Relaxed structures: Ru2RhAl3

In Ru2RhAl3, every Ru atom was replaced by Co, Cu or Ir. Each began in the structure of Ru2RhAl3, and the atoms and the lattice relaxed within its symmetry.

Ru2RhAl3 (Cmmm), relaxed in BLYP (VASP):
{"group": "Cmmm", "cell": {"a": 4.299, "b": 12.903, "c": 3.036}, "sites": [["Al", "2c", 0, 0.5, 0.5], ["Al", "4j", 0, 0.1691, 0.5], ["Rh", "2a", 0, 0, 0], ["Ru", "4i", 0, 0.3351, 0]]}

Ru2RhAl3 (Cmmm), relaxed in OFR2 (VASP):
{"group": "Cmmm", "cell": {"a": 4.209, "b": 12.629, "c": 2.967}, "sites": [["Al", "2c", 0, 0.5, 0.5], ["Al", "4j", 0, 0.1684, 0.5], ["Rh", "2a", 0, 0, 0], ["Ru", "4i", 0, 0.3347, 0]]}

Ru2RhAl3 (Cmmm), relaxed in r2SCAN+rVV10 (our DFT code):
{"group": "Cmmm", "cell": {"a": 4.208, "b": 12.626, "c": 2.971}, "sites": [["Al", "2c", 0, 0.5, 0.5], ["Al", "4j", 0, 0.1686, 0.5], ["Rh", "2a", 0, 0, 0], ["Ru", "4i", 0, 0.3348, 0]]}

Ru2RhAl3 (Cmmm), relaxed in HISS+SOC (our DFT code):
{"group": "Cmmm", "cell": {"a": 4.18, "b": 12.564, "c": 2.962}, "sites": [["Al", "2c", 0, 0.5, 0.5], ["Al", "4j", 0, 0.1701, 0.5], ["Rh", "2a", 0, 0, 0], ["Ru", "4i", 0, 0.3354, 0]]}

Ru2RhAl3 (Cmmm), relaxed in HSE06 (our DFT code):
{"group": "Cmmm", "cell": {"a": 4.193, "b": 12.604, "c": 2.974}, "sites": [["Al", "2c", 0, 0.5, 0.5], ["Al", "4j", 0, 0.1697, 0.5], ["Rh", "2a", 0, 0, 0], ["Ru", "4i", 0, 0.3354, 0]]}

Ru2RhAl3 (Cmmm), relaxed in optB88-vdW (CP2K):
{"group": "Cmmm", "cell": {"a": 4.253, "b": 12.769, "c": 3.004}, "sites": [["Al", "2c", 0, 0.5, 0.5], ["Al", "4j", 0, 0.1692, 0.5], ["Rh", "2a", 0, 0, 0], ["Ru", "4i", 0, 0.3351, 0]]}

Co2RhAl3 (Cmmm), relaxed in r2SCAN (our DFT code):
{"group": "Cmmm", "cell": {"a": 4.074, "b": 12.198, "c": 2.891}, "sites": [["Al", "2c", 0, 0.5, 0.5], ["Al", "4j", 0, 0.1722, 0.5], ["Co", "4i", 0, 0.3328, 0], ["Rh", "2a", 0, 0, 0]]}

Co2RhAl3 (Cmmm), relaxed in PBEsol (our DFT code):
{"group": "Cmmm", "cell": {"a": 4.07, "b": 12.178, "c": 2.889}, "sites": [["Al", "2c", 0, 0.5, 0.5], ["Al", "4j", 0, 0.1724, 0.5], ["Co", "4i", 0, 0.3332, 0], ["Rh", "2a", 0, 0, 0]]}

Co2RhAl3 (Cmmm), relaxed in BLYP (VASP):
{"group": "Cmmm", "cell": {"a": 4.154, "b": 12.418, "c": 2.957}, "sites": [["Al", "2c", 0, 0.5, 0.5], ["Al", "4j", 0, 0.1727, 0.5], ["Co", "4i", 0, 0.3325, 0], ["Rh", "2a", 0, 0, 0]]}

Co2RhAl3 (Cmmm), relaxed in r2SCAN+rVV10 (our DFT code):
{"group": "Cmmm", "cell": {"a": 4.066, "b": 12.175, "c": 2.886}, "sites": [["Al", "2c", 0, 0.5, 0.5], ["Al", "4j", 0, 0.1722, 0.5], ["Co", "4i", 0, 0.3329, 0], ["Rh", "2a", 0, 0, 0]]}

Co2RhAl3 (Cmmm), relaxed in HISS+SOC (our DFT code):
{"group": "Cmmm", "cell": {"a": 4.036, "b": 12.095, "c": 2.863}, "sites": [["Al", "2c", 0, 0.5, 0.5], ["Al", "4j", 0, 0.1719, 0.5], ["Co", "4i", 0, 0.3321, 0], ["Rh", "2a", 0, 0, 0]]}

Co2RhAl3 (Cmmm), relaxed in HSE06 (our DFT code):
{"group": "Cmmm", "cell": {"a": 4.058, "b": 12.152, "c": 2.879}, "sites": [["Al", "2c", 0, 0.5, 0.5], ["Al", "4j", 0, 0.1718, 0.5], ["Co", "4i", 0, 0.3322, 0], ["Rh", "2a", 0, 0, 0]]}

Cu2RhAl3 (Cmmm), relaxed in r2SCAN (our DFT code):
{"group": "Cmmm", "cell": {"a": 4.152, "b": 12.469, "c": 3.02}, "sites": [["Al", "2c", 0, 0.5, 0.5], ["Al", "4j", 0, 0.1674, 0.5], ["Cu", "4i", 0, 0.3336, 0], ["Rh", "2a", 0, 0, 0]]}

Cu2RhAl3 (Cmmm), relaxed in PBEsol (our DFT code):
{"group": "Cmmm", "cell": {"a": 4.142, "b": 12.434, "c": 3.023}, "sites": [["Al", "2c", 0, 0.5, 0.5], ["Al", "4j", 0, 0.1675, 0.5], ["Cu", "4i", 0, 0.3339, 0], ["Rh", "2a", 0, 0, 0]]}

Cu2RhAl3 (Cmmm), relaxed in BLYP (VASP):
{"group": "Cmmm", "cell": {"a": 4.219, "b": 12.682, "c": 3.133}, "sites": [["Al", "2c", 0, 0.5, 0.5], ["Al", "4j", 0, 0.1667, 0.5], ["Cu", "4i", 0, 0.3322, 0], ["Rh", "2a", 0, 0, 0]]}

Cu2RhAl3 (Cmmm), relaxed in r2SCAN+rVV10 (our DFT code):
{"group": "Cmmm", "cell": {"a": 4.144, "b": 12.446, "c": 3.013}, "sites": [["Al", "2c", 0, 0.5, 0.5], ["Al", "4j", 0, 0.1676, 0.5], ["Cu", "4i", 0, 0.3338, 0], ["Rh", "2a", 0, 0, 0]]}

Cu2RhAl3 (Cmmm), relaxed in HISS+SOC (our DFT code):
{"group": "Cmmm", "cell": {"a": 4.111, "b": 12.395, "c": 3.075}, "sites": [["Al", "2c", 0, 0.5, 0.5], ["Al", "4j", 0, 0.1662, 0.5], ["Cu", "4i", 0, 0.3333, 0], ["Rh", "2a", 0, 0, 0]]}

Cu2RhAl3 (Cmmm), relaxed in HSE06 (our DFT code):
{"group": "Cmmm", "cell": {"a": 4.124, "b": 12.425, "c": 3.086}, "sites": [["Al", "2c", 0, 0.5, 0.5], ["Al", "4j", 0, 0.1663, 0.5], ["Cu", "4i", 0, 0.3332, 0], ["Rh", "2a", 0, 0, 0]]}

Ir2RhAl3 (Cmmm), relaxed in PBEsol (our DFT code):
{"group": "Cmmm", "cell": {"a": 4.22, "b": 12.661, "c": 2.983}, "sites": [["Al", "2c", 0, 0.5, 0.5], ["Al", "4j", 0, 0.1655, 0.5], ["Ir", "4i", 0, 0.3333, 0], ["Rh", "2a", 0, 0, 0]]}

Ir2RhAl3 (Cmmm), relaxed in BLYP (VASP):
{"group": "Cmmm", "cell": {"a": 4.321, "b": 12.962, "c": 3.044}, "sites": [["Al", "2c", 0, 0.5, 0.5], ["Al", "4j", 0, 0.1658, 0.5], ["Ir", "4i", 0, 0.3337, 0], ["Rh", "2a", 0, 0, 0]]}

Ir2RhAl3 (Cmmm), relaxed in OFR2 (VASP):
{"group": "Cmmm", "cell": {"a": 4.22, "b": 12.663, "c": 2.982}, "sites": [["Al", "2c", 0, 0.5, 0.5], ["Al", "4j", 0, 0.1656, 0.5], ["Ir", "4i", 0, 0.3335, 0], ["Rh", "2a", 0, 0, 0]]}

Ir2RhAl3 (Cmmm), relaxed in r2SCAN+rVV10 (our DFT code):
{"group": "Cmmm", "cell": {"a": 4.219, "b": 12.656, "c": 2.982}, "sites": [["Al", "2c", 0, 0.5, 0.5], ["Al", "4j", 0, 0.1656, 0.5], ["Ir", "4i", 0, 0.3334, 0], ["Rh", "2a", 0, 0, 0]]}

Ir2RhAl3 (Cmmm), relaxed in HISS+SOC (our DFT code):
{"group": "Cmmm", "cell": {"a": 4.19, "b": 12.573, "c": 2.975}, "sites": [["Al", "2c", 0, 0.5, 0.5], ["Al", "4j", 0, 0.1654, 0.5], ["Ir", "4i", 0, 0.3333, 0], ["Rh", "2a", 0, 0, 0]]}

Ir2RhAl3 (Cmmm), relaxed in HSE06 (our DFT code):
{"group": "Cmmm", "cell": {"a": 4.21, "b": 12.621, "c": 2.985}, "sites": [["Al", "2c", 0, 0.5, 0.5], ["Al", "4j", 0, 0.1655, 0.5], ["Ir", "4i", 0, 0.3334, 0], ["Rh", "2a", 0, 0, 0]]}

Ir2RhAl3 (Cmmm), relaxed in optB88-vdW (CP2K):
{"group": "Cmmm", "cell": {"a": 4.259, "b": 12.783, "c": 3.01}, "sites": [["Al", "2c", 0, 0.5, 0.5], ["Al", "4j", 0, 0.1662, 0.5], ["Ir", "4i", 0, 0.3336, 0], ["Rh", "2a", 0, 0, 0]]}

Co2RhAl3 (Cmmm), held on the lattice of Ru2RhAl3, relaxed in r2SCAN (our DFT code):
{"group": "Cmmm", "cell": {"a": 4.215, "b": 12.649, "c": 2.976}, "sites": [["Al", "2c", 0, 0.5, 0.5], ["Al", "4j", 0, 0.1715, 0.5], ["Co", "4i", 0, 0.3324, 0], ["Rh", "2a", 0, 0, 0]]}

Co2RhAl3 (Cmmm), held on the lattice of Ru2RhAl3, relaxed in PBEsol (our DFT code):
{"group": "Cmmm", "cell": {"a": 4.209, "b": 12.629, "c": 2.967}, "sites": [["Al", "2c", 0, 0.5, 0.5], ["Al", "4j", 0, 0.1718, 0.5], ["Co", "4i", 0, 0.3329, 0], ["Rh", "2a", 0, 0, 0]]}

Co2RhAl3 (Cmmm), held on the lattice of Ru2RhAl3, relaxed in BLYP (VASP):
{"group": "Cmmm", "cell": {"a": 4.299, "b": 12.903, "c": 3.036}, "sites": [["Al", "2c", 0, 0.5, 0.5], ["Al", "4j", 0, 0.1722, 0.5], ["Co", "4i", 0, 0.3319, 0], ["Rh", "2a", 0, 0, 0]]}

Co2RhAl3 (Cmmm), held on the lattice of Ru2RhAl3, relaxed in r2SCAN+rVV10 (our DFT code):
{"group": "Cmmm", "cell": {"a": 4.208, "b": 12.626, "c": 2.971}, "sites": [["Al", "2c", 0, 0.5, 0.5], ["Al", "4j", 0, 0.1716, 0.5], ["Co", "4i", 0, 0.3325, 0], ["Rh", "2a", 0, 0, 0]]}

Co2RhAl3 (Cmmm), held on the lattice of Ru2RhAl3, relaxed in HISS+SOC (our DFT code):
{"group": "Cmmm", "cell": {"a": 4.18, "b": 12.565, "c": 2.96}, "sites": [["Al", "2c", 0, 0.5, 0.5], ["Al", "4j", 0, 0.1696, 0.5], ["Co", "4i", 0, 0.3315, 0], ["Rh", "2a", 0, 0, 0]]}

Co2RhAl3 (Cmmm), held on the lattice of Ru2RhAl3, relaxed in HSE06 (our DFT code):
{"group": "Cmmm", "cell": {"a": 4.193, "b": 12.605, "c": 2.973}, "sites": [["Al", "2c", 0, 0.5, 0.5], ["Al", "4j", 0, 0.171, 0.5], ["Co", "4i", 0, 0.3316, 0], ["Rh", "2a", 0, 0, 0]]}
